Relaxed structures from a DFT study of interstitial H near the interface of HfO2/SiO2 on Si(110)

They can include metastable forms and reference structures, such as a clean host or a free molecule. Learned potentials proposed many of the starting structures, and made any amorphous part.

A periodic cell (H5Hf34O130Si122, charge -1), relaxed in r2SCAN:
291
Lattice="10.8885 0 0 0 11.549 0 -0.6497 0.8591 35.8661" pbc="T T T"
Si 2.334 5.878 0.158
Si 7.971 6.015 0.227
Si 2.487 9.899 0.195
Si 6.709 3.972 0.328
Si 1.121 7.943 0.291
Si 6.627 7.966 0.273
Si 2.515 2.149 0.438
Si 7.805 10.021 0.413
Si 1.151 0.243 0.518
Si 6.417 0.382 0.547
Si 8.027 2.046 0.521
Si 1.042 3.961 0.514
Si 3.855 5.968 2.079
Si 9.284 5.987 2.237
Si 5.227 7.912 2.188
Si 3.812 9.812 2.197
Si 5.297 4.081 2.258
Si 10.673 7.924 2.269
Si 9.265 9.849 2.303
Si 5.099 0.216 2.415
Si 10.704 0.173 2.429
Si 9.379 2.104 2.408
Si 3.86 2.195 2.356
Si 10.64 4.061 2.43
Si 2.532 5.988 4.114
Si 6.58 0.192 4.243
Si 7.93 2.124 4.25
Si 6.605 4.078 4.212
Si 7.956 6.002 4.183
Si 1.132 7.895 4.201
Si 6.557 7.895 4.157
Si 2.509 9.799 4.183
Si 7.932 9.811 4.234
Si 1.189 0.192 4.284
Si 2.485 2.167 4.257
Si 1.145 4.094 4.298
Si 10.673 0.197 6.15
Si 3.881 2.14 6.146
Si 5.237 4.066 6.126
Si 3.861 5.98 6.091
Si 9.305 5.992 6.123
Si 5.228 7.892 6.095
Si 10.689 7.896 6.145
Si 3.882 9.816 6.114
Si 5.227 0.203 6.153
Si 9.314 2.132 6.171
Si 10.669 4.072 6.214
Si 9.307 9.814 6.155
Si 1.181 0.195 8.021
Si 7.943 5.986 8.036
Si 6.563 7.891 8.026
Si 6.583 0.206 8.073
Si 2.53 2.133 8.07
Si 7.955 2.131 8.102
Si 1.163 4.051 8.134
Si 6.592 4.053 8.054
Si 2.534 5.964 8.068
Si 1.182 7.904 8.057
Si 2.541 9.823 8.06
Si 7.928 9.811 8.075
Si 9.373 5.994 9.902
Si 10.657 11.728 9.864
Si 3.853 2.138 10.022
Si 9.362 2.122 10.011
Si 5.273 4.027 10.003
Si 3.878 5.93 10.033
Si -0.18 7.917 9.967
Si 5.209 7.885 9.953
Si 3.871 9.826 10.029
Si 9.308 9.817 9.984
Si 5.23 11.754 9.995
Si 10.687 4.071 10.068
Si 1.087 11.73 11.746
Si 6.823 4.016 11.805
Si 8.059 5.992 11.804
Si 6.673 7.872 11.776
Si 2.331 2.167 11.852
Si 1.208 7.864 11.87
Si 6.632 11.768 11.879
Si 8.081 2.053 11.987
Si 2.513 5.939 11.992
Si 2.484 9.84 11.968
Si 7.999 9.822 11.954
Si 0.993 4.07 12.126
Si 5.336 4.091 13.524
Si 5.111 0.429 13.633
Si 3.794 2.336 13.604
Si 5.36 8.001 13.676
Si 4.064 9.909 13.744
Si -0.145 11.707 13.708
Si 4.04 6.003 13.807
Si 9.255 5.995 13.813
Si -0.098 7.781 13.784
Si 9.469 9.685 13.849
Si 9.208 1.893 14.117
Si 10.422 3.991 14.159
O 1.235 11.846 14.66
H 5.803 0.681 14.9
H 8.259 6.215 14.899
O 6.348 8.338 14.942
O 3.252 2.782 15.131
O 5.606 3.943 15.189
O 0.831 7.807 15.174
O 3.484 5.471 15.299
O 8.751 9.313 15.294
O 8.221 1.465 15.389
O 3.827 9.66 15.366
O 0.256 4.225 15.648
Si 4.086 4.025 15.854
Si 7.265 9.21 15.944
O 6.846 10.774 16.112
Si 1.261 11.533 16.238
O 0.425 10.155 16.383
Si 7.624 0.566 16.632
Si 0.905 8.618 16.566
Si 3.436 9.88 16.901
O 2.708 11.332 16.918
O 0.534 1.166 16.997
Si -0.111 4.501 17.194
O 2.394 8.662 17.2
O 9.419 5.383 17.343
O 7.176 8.45 17.344
O 4.053 3.909 17.437
O 6.544 1.402 17.523
O 8.819 11.644 17.617
O -0.083 8.014 17.66
O 10.445 3.167 18.037
O 1.087 5.262 17.972
O 4.533 9.877 18.085
Si 0.516 1.932 18.402
O 7.07 5.879 18.63
Si 8.66 5.75 18.704
O 1.975 2.314 19.002
Si 6.547 1.799 19.108
O 9 7.322 19.172
Hf 6.869 7.925 19.2
Si 10.497 7.997 19.23
O 7.335 3.172 19.314
Hf 3.69 3.71 19.37
Hf 9.167 11.131 19.486
O -0.063 0.999 19.628
Si 1.287 5.544 19.583
Si 4.252 9.44 19.65
O 4.794 7.864 19.664
O 5.042 2.046 19.75
O 2.87 5.562 19.825
O 7.761 9.627 19.824
O 7.311 0.614 19.956
O 0.628 6.989 19.959
O 10.42 9.439 19.956
O 9.029 4.979 20.078
O 2.767 9.779 20.131
O 0.608 4.373 20.455
O 5.059 4.771 20.52
Hf 7.038 4.54 20.727
O 5.291 10.085 20.702
O 6.75 6.706 21.012
Hf 1.663 1.438 21.076
O 3.039 2.941 21.141
Hf 4.545 6.624 21.474
O 9.079 11.281 21.519
Hf 6.965 10.738 21.574
O 3.234 12.009 21.773
Hf 10.153 4.687 21.92
Hf 4.641 2.096 21.992
O 6.45 3.043 22.039
O 3.125 7.939 22.011
O 0.773 11.171 21.987
O 9.616 7.412 22.092
Hf 10.052 9.42 22.237
Hf 2.547 9.974 22.154
O 8.123 5.014 22.533
O 7.847 9.174 22.521
O 9.526 2.881 22.65
O 5.723 11.985 22.58
O 1.078 2.133 22.825
Hf 7.792 7.118 22.817
O 3.483 5.565 22.86
O 0.603 5.53 22.989
O 1.004 8.77 22.967
O 5.668 7.409 23.11
Hf 10.203 0.871 23.241
Hf 1.851 6.966 23.491
O 3.807 2.871 23.713
Hf 7.665 2.935 23.723
O 3.89 9.998 23.723
O 8.333 1.008 23.919
O 9.804 10.469 23.886
O 6.046 4.69 24.444
Hf 5.076 11.662 24.541
Hf 4.077 4.754 24.596
O 6.398 10.129 24.621
O 6.147 1.86 24.706
Hf 4.958 8.487 24.66
Hf 1.955 2.28 24.76
O 8.384 6.776 24.756
O 3.387 7.184 24.857
O 0.233 1.132 25.015
O 3.193 0.712 25.155
O 2.095 4.278 25.271
O 0.718 6.814 25.364
Hf 8.355 10.594 25.49
O 8.028 3.54 25.621
Hf 7.208 5.463 26.029
O 5.918 7.089 26.025
Hf 9.847 7.372 26.134
O 9.789 9.265 26.053
O 3.915 5.423 26.641
O 4.569 9.255 26.619
O 5.371 11.832 26.613
O 8.936 12.104 26.562
Hf 6.501 2.376 26.661
O 4.476 2.708 26.737
Hf 1.77 5.677 26.833
O 1.669 2.026 26.855
O 7.401 9.863 27.103
Hf -0.006 12.129 27.115
Hf 3.375 0.792 27.274
O 8.656 6.132 27.323
O 6.292 4.304 27.393
O 1.768 10.875 27.385
Hf 4.487 7.314 27.481
O 2.48 7.583 27.616
O 0.219 4.667 27.657
O -0.078 7.422 27.982
Hf 5.75 10.206 27.978
Hf 4.418 4.052 28.347
Hf 1.128 9.069 28.262
O 2.528 4.674 28.523
O 10.369 10.473 28.495
O -0.175 1.748 28.632
O 6.612 1.828 28.559
O 3.2 2.141 28.8
Hf 1.276 3.072 28.885
O 5.418 8.47 28.944
Hf 9.819 5.656 29.001
O 4.911 5.994 29.018
O 4.24 11.423 28.985
O 7.933 11.437 29.524
O 8.247 4.691 29.749
Si 9.361 10.681 29.766
Si 7.17 1.267 29.965
O 1.679 8.983 30.092
O 0.172 4.297 30.215
O 8.888 9.235 30.232
O 4.752 3.372 30.324
Hf 3.993 1.269 30.533
H 2.11 2.516 30.648
O 9.772 6.858 30.586
Hf 5.336 7.15 30.625
O 8.222 2.265 30.663
O 5.913 0.953 30.927
O 10.236 11.468 30.868
Si 8.118 3.829 31.104
O 7.199 7.413 31.116
Si 8.723 7.931 31.154
O 3.966 8.369 31.302
Si 2.38 8.464 31.474
Si 5.156 4.096 31.739
Si -0.017 3.873 31.787
O 4.721 5.624 31.784
O 0.172 2.284 31.926
O 6.756 4.03 31.944
O 1.772 7.015 31.884
O 3.145 11.801 32.037
O 9.322 4.188 32.147
Si -0.406 0.81 32.175
O 1.042 4.651 32.738
O 9.015 8.418 32.681
O 2.027 9.458 32.69
O 4.406 3.096 32.813
O 9.066 0.933 32.952
Si 2.192 11.019 33.075
O 0.692 11.618 33.093
Si 1.249 6.203 33.166
O -0.209 6.679 33.664
Si 9.539 7.74 34.027
Si 4.298 3.053 34.429
Si 8.85 1.104 34.523
O 2.234 6.434 34.467
O 2.681 11.003 34.652
O 8.347 6.961 34.81
O 8.032 2.454 34.922
O 2.752 3.069 34.909
H 5.074 8.829 34.949
O 4.967 1.689 35.021
O 5.047 4.408 34.953
O 10.189 8.877 34.988
O 8.12 11.286 35.009
O -0.591 1.29 35.19
H -0.577 4.652 35.261

A periodic cell (H5Hf34O130Si122, charge -1), relaxed in r2SCAN:
291
Lattice="10.8885 0 0 0 11.549 0 -0.6497 0.8591 35.8661" pbc="T T T"
Si 8.049 6.088 0.111
Si 6.807 4.013 0.242
Si 2.384 5.889 0.15
Si 6.695 8.029 0.218
Si 1.174 7.956 0.272
Si 2.522 9.911 0.256
Si 7.907 10.079 0.292
Si 8.136 2.079 0.422
Si 2.57 2.178 0.434
Si 1.208 0.27 0.511
Si 6.507 0.429 0.462
Si 1.089 3.984 0.515
Si 3.933 5.997 2.047
Si 5.392 4.113 2.203
Si 9.33 6.024 2.171
Si 5.308 7.947 2.155
Si 10.719 7.955 2.238
Si 3.898 9.845 2.202
Si 9.317 9.891 2.238
Si 3.945 2.229 2.327
Si 10.741 0.221 2.401
Si 5.198 0.252 2.356
Si 9.412 2.145 2.374
Si 10.679 4.096 2.417
Si 2.599 6.019 4.085
Si 8.016 6.032 4.141
Si 6.618 7.926 4.137
Si 6.637 0.223 4.217
Si 2.554 2.2 4.227
Si 7.981 2.157 4.231
Si 6.66 4.112 4.187
Si 1.191 7.927 4.171
Si 2.571 9.835 4.173
Si 7.993 9.844 4.189
Si 1.245 0.228 4.253
Si 1.205 4.126 4.275
Si 5.281 0.231 6.13
Si 10.733 0.227 6.131
Si 3.934 2.171 6.132
Si 5.292 4.097 6.109
Si 3.914 6.011 6.077
Si 9.363 6.021 6.093
Si 5.284 7.923 6.081
Si 10.751 7.925 6.127
Si 3.932 9.845 6.114
Si 9.365 9.843 6.124
Si 9.37 2.162 6.155
Si 10.729 4.101 6.197
Si 1.228 0.22 8.019
Si 6.644 4.08 8.045
Si 8 6.015 8.017
Si 6.613 7.919 8.022
Si 6.636 0.231 8.054
Si 2.579 2.159 8.059
Si 8.01 2.156 8.095
Si 1.211 4.079 8.129
Si 2.586 5.992 8.058
Si 1.23 7.931 8.057
Si 2.591 9.849 8.066
Si 7.986 9.837 8.056
Si 9.418 6.024 9.899
Si 10.708 11.748 9.875
Si 9.41 2.144 10.019
Si 3.898 2.159 10.014
Si 5.321 4.05 10.001
Si 3.923 5.955 10.029
Si -0.126 7.945 9.981
Si 5.258 7.91 9.959
Si 3.915 9.849 10.044
Si 9.354 9.838 9.982
Si 5.279 11.774 9.979
Si -0.157 4.097 10.068
Si 2.368 2.185 11.845
Si 6.866 4.037 11.813
Si 8.097 6.019 11.8
Si 6.701 7.897 11.803
Si 1.127 11.742 11.773
Si 1.252 7.896 11.908
Si 6.682 11.786 11.86
Si 8.126 2.069 12.003
Si 2.55 5.963 11.989
Si 8.047 9.835 11.963
Si 2.549 9.867 12.012
Si 1.03 4.088 12.133
Si 5.371 4.121 13.53
Si 5.179 0.474 13.623
Si 3.833 2.361 13.591
Si 5.396 8.021 13.725
Si -0.116 11.7 13.74
Si 4.069 6.028 13.807
Si 9.29 6.005 13.812
Si -0.052 7.784 13.839
Si 4.137 9.959 13.813
Si 9.496 9.68 13.888
Si 9.234 1.886 14.157
Si 10.436 3.991 14.169
O 1.251 11.806 14.71
H 5.919 0.79 14.849
H 8.283 6.222 14.888
O 6.376 8.302 15.013
O 3.273 2.797 15.114
O 5.62 3.967 15.2
O 0.851 7.784 15.248
O 3.491 5.487 15.287
O 8.759 9.317 15.326
O 3.943 9.786 15.449
O 8.274 1.468 15.459
O 0.226 4.23 15.679
Si 4.09 4.043 15.845
Si 7.276 9.227 15.99
O 6.846 10.796 16.092
Si 1.248 11.508 16.294
O 0.443 10.113 16.452
Si 0.975 8.594 16.642
Si 7.634 0.555 16.677
O 0.469 1.13 17.017
Si 3.492 9.946 16.978
O 2.687 11.358 17
Si -0.204 4.475 17.214
O 2.491 8.679 17.207
O 9.333 5.372 17.341
O 4.031 3.93 17.428
O 7.187 8.547 17.432
O 6.559 1.377 17.59
O 8.788 11.569 17.682
O 0.061 7.977 17.792
O 10.338 3.124 18.024
O 0.964 5.219 18.044
O 4.566 9.988 18.187
Si 0.442 1.918 18.411
Si 8.621 5.78 18.718
O 7.029 5.92 18.688
O 1.903 2.332 18.989
Si 6.53 1.792 19.172
O 8.993 7.348 19.162
Hf 6.869 7.978 19.288
Si 10.509 7.965 19.332
O 7.302 3.176 19.359
Hf 3.653 3.73 19.355
Hf 9.122 11.063 19.557
O -0.119 0.999 19.66
Si 1.176 5.443 19.659
O 4.802 7.963 19.747
O 5.001 2.055 19.765
O 2.76 5.514 19.839
Si 4.303 9.56 19.764
O 7.759 9.61 20.033
O 7.301 0.635 20.067
O 8.994 5.002 20.087
O 0.519 6.873 20.108
O 10.426 9.404 20.061
O 2.784 9.823 20.188
O 0.516 4.235 20.512
O 5.003 4.861 20.467
Hf 6.97 4.589 20.716
O 5.326 10.185 20.841
Hf 1.559 1.517 21.086
O 2.954 2.99 21.132
O 6.737 6.771 21.079
Hf 4.524 6.683 21.496
O 9.117 11.251 21.574
Hf 6.983 10.91 21.835
O 3.104 12.05 21.765
Hf 4.528 2.111 21.986
O 6.306 3.096 22.041
Hf 10.042 4.636 21.954
O 3.094 7.971 22.074
O 0.694 11.221 22.07
O 9.501 7.48 22.173
Hf 2.443 10.016 22.18
Hf 9.989 9.455 22.394
O 8.023 5.026 22.487
O 9.361 2.88 22.734
O 5.505 12.039 22.68
O 3.431 5.551 22.815
O 7.85 9.308 22.846
O 0.965 2.169 22.866
Hf 7.742 7.092 22.945
O 0.514 5.521 22.966
O 0.938 8.767 23.003
Hf 10.082 0.916 23.218
O 5.623 7.398 23.16
O 7.992 0.827 23.503
Hf 1.774 6.941 23.469
O 3.727 2.815 23.757
Hf 7.462 2.868 23.751
O 3.673 10.01 23.814
O 9.869 10.637 24.057
O 5.984 4.551 24.452
Hf 4.023 4.755 24.545
O 6.146 10.15 24.568
Hf 4.779 11.714 24.604
O 8.402 6.296 24.733
Hf 4.805 8.479 24.673
Hf 1.777 2.292 24.828
O 6.029 1.798 24.888
O 3.307 7.047 24.89
O -0.098 1.416 25.07
Hf 8.059 10.482 25.236
O 2.956 0.748 25.278
O 2.11 4.239 25.32
O 0.722 6.782 25.32
O 9.119 8.816 25.503
O 8 3.41 25.6
O 5.935 7.006 25.959
Hf 7.148 5.281 26.066
Hf 9.775 7.156 26.082
O 8.394 0.731 26.258
O 4.034 5.347 26.64
O 4.64 9.161 26.599
O 5.109 11.684 26.62
Hf 6.586 2.047 26.81
Hf 1.855 5.756 26.802
O 1.484 1.92 26.953
Hf 10.229 0.862 27.07
O 7.417 10.012 27.085
O 4.468 2.414 27.322
O 8.561 6.057 27.368
Hf 3.144 0.679 27.497
O 6.412 3.985 27.495
Hf 4.584 7.329 27.487
O 2.186 10.484 27.48
O 0.232 4.84 27.575
O 2.552 7.475 27.715
O -0.133 7.492 27.864
Hf 5.781 10.317 28.015
O 10.158 2.359 28.231
O -0.318 10.597 28.152
Hf 4.51 4.119 28.359
O 2.535 4.493 28.414
Hf 1.162 9.048 28.374
O 6.669 0.981 28.558
H 8.986 11.988 28.595
Hf 1.072 3.105 28.658
O 5.441 8.525 28.933
Hf 9.799 5.663 28.989
O 5.145 6.012 28.986
O 4.262 11.429 29.128
O 2.485 1.761 29.323
Si 9.453 10.84 29.507
O 8.287 4.646 29.8
O 9.584 9.239 29.939
Si 7.185 0.898 30.116
O 0.233 4.301 30.171
O 1.84 8.969 30.185
O 7.876 10.974 30.184
O 4.672 3.296 30.287
O 8.207 2.109 30.447
Hf 4.013 1.154 30.629
O 9.897 6.832 30.568
Hf 5.578 7.221 30.577
O -0.456 11.642 30.576
O 7.438 7.755 30.861
Si 8.161 3.621 31.031
Si 9.011 8.12 30.968
O 5.914 0.947 31.095
O 4.147 8.295 31.361
Si 2.557 8.403 31.521
O 0.513 2.243 31.738
Si 0.07 3.808 31.724
Si 5.232 4.028 31.671
O 5.027 5.603 31.673
O 6.805 3.754 31.896
O 1.928 6.944 31.886
Si -0.231 0.802 31.987
O 9.387 3.894 32.087
O 3.202 11.779 32.149
O 9.236 8.573 32.529
O 1.047 4.632 32.718
O 9.269 1.031 32.813
O 4.371 3.154 32.773
O 2.228 9.355 32.789
O 0.726 11.467 32.936
Si 1.293 6.184 33.145
Si 2.237 10.933 33.116
O -0.164 6.714 33.587
Si 9.632 7.847 33.902
Si 9.009 1.133 34.396
Si 4.331 3.102 34.393
O 2.257 6.396 34.464
O 8.375 7.123 34.655
O 2.667 11.033 34.694
O 8.206 2.479 34.855
O 2.796 3.114 34.9
O 5.105 4.448 34.898
O -0.593 8.926 34.92
H 5.116 8.885 34.913
O 8.223 11.336 34.874
O 5.02 1.736 34.958
O -0.433 1.252 35.088
H -0.517 4.695 35.246

A periodic cell (H5Hf34O130Si122, charge +1), relaxed in r2SCAN:
291
Lattice="10.8885 0 0 0 11.549 0 -0.6497 0.8591 35.8661" pbc="T T T"
Si 2.421 5.807 0.194
Si 6.724 7.948 0.231
Si 6.77 3.927 0.317
Si 8.024 5.967 0.27
Si 1.215 7.874 0.312
Si 2.572 9.841 0.257
Si 7.927 10.011 0.273
Si 6.523 0.349 0.484
Si 8.13 2.021 0.468
Si 2.588 2.103 0.461
Si 1.11 3.908 0.548
Si 1.241 0.189 0.552
Si 3.953 5.935 2.081
Si 5.329 7.885 2.168
Si 3.915 9.778 2.221
Si 9.34 9.833 2.226
Si 5.374 4.034 2.254
Si 9.344 5.961 2.264
Si 10.739 7.896 2.266
Si 5.212 0.184 2.376
Si 10.769 0.153 2.434
Si 3.947 2.15 2.359
Si 9.435 2.077 2.395
Si 10.693 4.033 2.445
Si 2.604 5.969 4.106
Si 6.654 0.167 4.231
Si 7.996 2.1 4.246
Si 6.674 4.053 4.215
Si 8.02 5.979 4.203
Si 1.202 7.877 4.198
Si 6.632 7.877 4.151
Si 2.582 9.78 4.19
Si 8.01 9.79 4.183
Si 1.256 0.17 4.289
Si 2.556 2.139 4.254
Si 1.219 4.07 4.297
Si 5.291 0.187 6.14
Si 10.734 0.182 6.15
Si 3.945 2.125 6.148
Si 5.296 4.052 6.125
Si 3.925 5.969 6.088
Si 9.373 5.978 6.134
Si 5.291 7.882 6.088
Si 10.755 7.884 6.144
Si 3.944 9.803 6.124
Si 9.371 9.8 6.126
Si 9.38 2.118 6.168
Si 10.736 4.057 6.213
Si 8 5.981 8.04
Si 6.619 7.886 8.023
Si 1.235 11.738 8.025
Si 6.642 0.199 8.062
Si 2.584 2.126 8.069
Si 8.01 2.126 8.098
Si 1.221 4.046 8.136
Si 6.648 4.048 8.056
Si 2.589 5.96 8.063
Si 1.238 7.899 8.065
Si 2.594 9.818 8.066
Si 7.987 9.804 8.052
Si 9.421 6 9.91
Si 5.257 7.888 9.949
Si 10.705 11.73 9.866
Si 3.903 2.139 10.021
Si 9.413 2.126 10.011
Si 5.318 4.029 10.004
Si 3.926 5.934 10.03
Si -0.128 7.92 9.979
Si 3.919 9.829 10.036
Si 9.359 9.817 9.971
Si 5.28 11.754 9.981
Si -0.155 4.075 10.067
Si 6.859 4.027 11.814
Si 8.093 6.003 11.804
Si 6.706 7.884 11.783
Si 1.129 11.74 11.752
Si 2.374 2.177 11.851
Si 1.25 7.876 11.898
Si 8.041 9.828 11.94
Si 6.681 11.778 11.861
Si 8.12 2.067 11.985
Si 2.552 5.948 11.987
Si 2.53 9.854 11.98
Si 1.035 4.078 12.126
Si 5.376 4.107 13.541
Si 5.163 0.456 13.614
Si 3.831 2.352 13.605
Si 5.381 8.016 13.68
Si -0.123 11.725 13.703
Si 4.07 6.015 13.802
Si 9.282 6.007 13.812
Si -0.07 7.791 13.812
Si 9.501 9.701 13.842
Si 4.107 9.943 13.758
Si 9.233 1.911 14.12
Si 10.454 4.007 14.154
O 1.242 11.874 14.683
H 5.873 0.741 14.865
H 8.287 6.218 14.903
O 6.361 8.334 14.967
O 3.279 2.787 15.141
O 5.628 3.963 15.22
O 0.809 7.808 15.244
O 3.496 5.49 15.298
O 8.761 9.363 15.293
O 8.255 1.489 15.42
O 3.869 9.75 15.396
O 0.271 4.259 15.665
Si 4.095 4.045 15.841
Si 7.276 9.245 15.922
O 6.833 10.8 16.116
Si 1.238 11.563 16.254
O 0.415 10.179 16.413
Si 7.6 0.596 16.623
Si 0.914 8.652 16.607
Si 3.437 9.953 16.913
O 0.465 1.176 17.015
O 2.677 11.388 16.963
Si -0.123 4.549 17.191
O 2.418 8.715 17.215
O 9.422 5.46 17.343
O 4.028 3.949 17.441
O 7.192 8.519 17.355
O 6.511 1.423 17.528
O 8.757 11.658 17.669
O -0.04 8.082 17.759
O 10.401 3.221 18.041
O 1.067 5.295 18.015
O 4.516 9.971 18.132
Si 0.441 1.964 18.396
O 7.041 5.915 18.637
Si 8.638 5.82 18.684
O 1.91 2.332 19.006
Si 6.488 1.825 19.101
O 8.953 7.387 19.185
Hf 6.822 7.979 19.168
O 7.288 3.187 19.331
Hf 3.608 3.755 19.334
Si 10.456 8.052 19.301
Hf 9.089 11.164 19.516
Si 1.229 5.582 19.622
O -0.143 1.053 19.651
O 4.974 2.088 19.745
O 4.739 7.932 19.666
Si 4.185 9.505 19.667
O 2.814 5.626 19.882
O 7.659 9.665 19.911
O 7.223 0.646 19.995
O 8.99 5.036 20.061
O 0.537 6.998 20.053
O 10.331 9.48 20.058
O 2.679 9.806 20.13
O 0.565 4.375 20.468
O 5.001 4.81 20.479
Hf 6.982 4.603 20.675
O 5.16 10.137 20.798
Hf 1.599 1.478 21.044
O 6.675 6.77 21.005
O 2.959 2.985 21.144
Hf 4.464 6.655 21.4
Hf 6.86 10.788 21.614
O 8.998 11.354 21.577
O 3.156 12.041 21.77
Hf 4.565 2.125 21.933
Hf 10.065 4.705 21.878
O 6.356 3.097 22.031
O 3.065 7.982 22.037
O 0.686 11.215 21.991
Hf 2.457 10.011 22.134
O 9.542 7.532 22.155
Hf 9.971 9.524 22.344
O 9.356 2.909 22.536
O 8.032 5.069 22.488
O 7.773 9.281 22.649
O 5.619 12.055 22.643
O 1.006 2.14 22.825
O 3.423 5.578 22.82
Hf 7.716 7.167 22.802
O 0.515 5.556 22.958
O 0.931 8.826 23.004
Hf 10.052 0.98 23.12
O 5.598 7.413 23.111
Hf 1.757 6.989 23.459
O 3.738 2.876 23.745
Hf 7.505 3.007 23.704
O 3.791 10.053 23.755
O 8.18 1.08 23.889
O 9.805 10.695 24.009
O 6.027 4.579 24.462
Hf 4.018 4.818 24.541
Hf 4.845 8.505 24.608
Hf 4.836 11.75 24.56
Hf 1.847 2.373 24.745
O 8.305 6.653 24.715
O 6.298 10.288 24.705
O 3.338 7.15 24.839
O 6.034 1.902 24.855
O -0.177 1.809 24.961
O 2.051 4.336 25.236
O 2.926 0.776 25.254
O 0.65 6.845 25.3
O 8.44 3.796 25.447
Hf 8.151 10.852 25.492
O 9.221 9.176 25.916
Hf 7.124 5.435 26.013
O 5.864 7.023 25.959
Hf 9.705 7.361 26.044
O 8.289 1.259 26.521
Hf 9.77 2.625 26.477
O 3.864 5.356 26.648
O 4.55 9.157 26.569
O 5.007 11.79 26.634
Hf 1.611 5.699 26.826
Hf 6.246 2.044 26.872
O 1.411 2.135 26.961
O 4.227 2.501 27.263
O 6.271 4.051 27.291
O 8.512 6.21 27.32
O 7.308 10.404 27.253
O -0.088 4.418 27.37
Hf 4.46 7.276 27.447
Hf 2.975 0.714 27.451
O 2.021 10.528 27.516
O 2.48 7.411 27.641
O 0.022 7.127 27.803
Hf 5.545 10.219 27.958
Hf 1.16 8.973 28.348
Hf 4.354 4.15 28.367
O 10.046 2.154 28.481
O 2.342 4.484 28.463
O 10.337 9.922 28.726
O 6.458 1.575 28.766
Hf 1.056 2.966 28.847
H 9.507 1.442 28.89
Hf 9.7 5.763 28.969
O 4.983 5.991 28.975
O 5.311 8.465 28.953
O 4.242 11.406 29.047
O 2.507 1.705 29.363
O 8.459 11.745 29.475
O 8.175 4.761 29.753
Si 9.504 10.58 29.915
Si 7.288 1.152 30.077
O 0.151 4.508 30.075
O 1.854 8.89 30.12
O 4.673 3.243 30.293
O 9.595 7.14 30.359
Hf 4.231 1.081 30.613
O 8.52 9.527 30.617
O 8.141 2.35 30.71
Hf 5.272 7.18 30.657
O -0.33 11.363 30.89
Si 8.055 3.903 31.113
O 6.13 12.167 31.059
O 7.099 7.394 31.221
Si 8.574 8.039 31.24
O 0.309 2.365 31.343
O 4.026 8.402 31.517
Si -0.005 3.968 31.626
O 4.548 5.564 31.629
Si 2.424 8.489 31.579
Si 5.071 4.067 31.698
O 6.678 4.126 31.913
Si -0.148 0.918 32.047
O 1.803 7.042 31.96
O 9.351 4.201 32.077
O 3.423 11.722 32.124
O 1.102 4.612 32.603
O 1.945 9.57 32.676
O 4.394 3.056 32.788
O 9.026 8.29 32.758
O 9.366 1.129 32.865
O 1.029 12.013 33.029
Si 2.341 11.07 33.137
Si 1.305 6.139 33.191
O -0.181 6.542 33.642
Si 9.607 7.622 34.085
Si 9.002 1.121 34.448
Si 4.347 3.029 34.431
O 2.287 6.325 34.479
O 2.77 10.965 34.701
O 8.186 11.309 34.809
O 8.198 2.471 34.872
O 2.804 3.044 34.907
O 5.117 4.383 34.908
O 8.442 6.841 34.879
H 5.159 8.767 34.915
O 5.04 1.663 34.968
O -0.582 8.78 34.972
O -0.475 1.161 35.189
H -0.475 4.598 35.265
